Relaxed structures: P4/nmm LaOCl(001) on Pm-3m SrTiO3(100)

1 cell of LaOCl(001) on 1 of SrTiO3(100), with [010] along [010]; the film is strained by −4.8% and −4.8% in the plane and +5.9% along its normal. The learned potential PET-MAD placed the film on the substrate, for up to three pairs of terminations. DFT then relaxed up to 6 Å on each side of the interface, with the rest of the substrate held and the rest of the film rigid, and the same atoms of each slab alone.

The interface (6 Cl, 6 La, 21 O, 5 Sr and 5 Ti atoms), relaxed in r2SCAN+rVV10:
43
Lattice="3.902 0 0 0 3.902 0 0 0 53.76" pbc="T T F"
O 1.948 1.948 6.831
Sr 0.004 0.002 7.04
Ti 1.952 1.952 8.732
O 3.901 1.949 8.777
O 1.95 3.9 8.777
O 1.95 1.949 10.743
Sr 0.002 0.001 10.785
O 1.951 0 12.678
O 0 1.951 12.678
Ti 1.951 1.951 12.678
Sr 0 0 14.629
O 1.951 1.951 14.629
O 1.951 0 16.58
O 0 1.951 16.58
Ti 1.951 1.951 16.58
Sr 0 0 18.531
O 1.951 1.951 18.531
O 1.962 0.011 20.471
Ti 1.926 1.927 20.459
O 0.011 1.962 20.471
O 1.97 1.97 22.423
Sr 3.876 3.877 22.511
O 1.981 0.041 24.346
Ti 1.889 1.891 24.277
O 0.041 1.98 24.346
Cl 2.016 2.016 26.96
La 0.065 0.066 28.307
O 2.016 0.066 29.609
O 0.065 2.017 29.609
La 2.016 2.017 30.903
Cl 0.066 0.067 32.313
Cl 2.017 2.019 34.215
La 0.065 0.067 35.611
O 2.016 0.068 36.908
O 0.065 2.018 36.911
La 2.016 2.018 38.207
Cl 0.066 0.067 39.605
Cl 2.017 2.019 41.508
La 0.067 0.068 42.921
O 2.022 0.069 44.215
O 0.07 2.02 44.218
La 2.018 2.019 45.514
Cl 0.067 0.069 47

The strained slab of P4/nmm LaOCl(001) alone (6 Cl, 6 La and 6 O atoms), relaxed in r2SCAN+rVV10:
18
Lattice="3.902 0 0 0 3.902 0 0 0 33.6" pbc="T T F"
Cl 2.023 2.027 6.708
La 0.073 0.075 8.196
O 2.026 0.076 9.492
O 0.075 2.027 9.495
La 2.025 2.027 10.789
Cl 0.072 0.075 12.204
Cl 2.023 2.027 14.107
La 0.072 0.076 15.502
O 2.023 0.076 16.799
O 0.072 2.027 16.802
La 2.023 2.027 18.099
Cl 0.072 0.075 19.496
Cl 2.023 2.027 21.399
La 0.074 0.077 22.812
O 2.028 0.077 24.106
O 0.077 2.028 24.109
La 2.025 2.027 25.406
Cl 0.074 0.078 26.892

The interface (6 Cl, 6 La, 21 O, 5 Sr and 5 Ti atoms), relaxed in r2SCAN+rVV10:
43
Lattice="3.902 0 0 0 3.902 0 0 0 53.76" pbc="T T F"
O 1.989 0.034 6.689
O 0.046 1.979 6.695
Ti 1.89 1.905 6.783
Sr 3.867 3.886 8.523
O 1.97 1.957 8.623
O 1.979 0.001 10.574
Ti 1.908 1.948 10.591
O 0.022 1.952 10.573
Sr 0 0 12.513
O 1.951 1.951 12.513
O 1.951 0 14.464
O 0 1.951 14.464
Ti 1.951 1.951 14.464
Sr 0 0 16.415
O 1.951 1.951 16.415
O 1.951 0 18.366
O 0 1.951 18.366
Ti 1.951 1.951 18.366
O 1.95 1.951 20.31
Sr 0 3.901 20.266
O 1.95 0 22.263
Ti 1.953 1.948 22.313
O 3.9 1.951 22.263
Sr 0.001 3.9 23.988
O 1.949 1.95 24.23
Cl 3.89 3.886 26.971
La 1.939 1.934 28.348
O 3.89 1.934 29.647
O 1.939 3.885 29.647
La 3.889 3.885 30.945
Cl 1.938 1.933 32.351
Cl 3.89 3.885 34.254
La 1.938 1.934 35.649
O 3.889 1.935 36.947
O 1.938 3.885 36.949
La 3.889 3.885 38.246
Cl 1.938 1.933 39.643
Cl 3.89 3.885 41.546
La 1.94 1.935 42.96
O 3.894 1.936 44.253
O 1.943 3.886 44.256
La 3.891 3.885 45.553
Cl 1.94 1.936 47.039
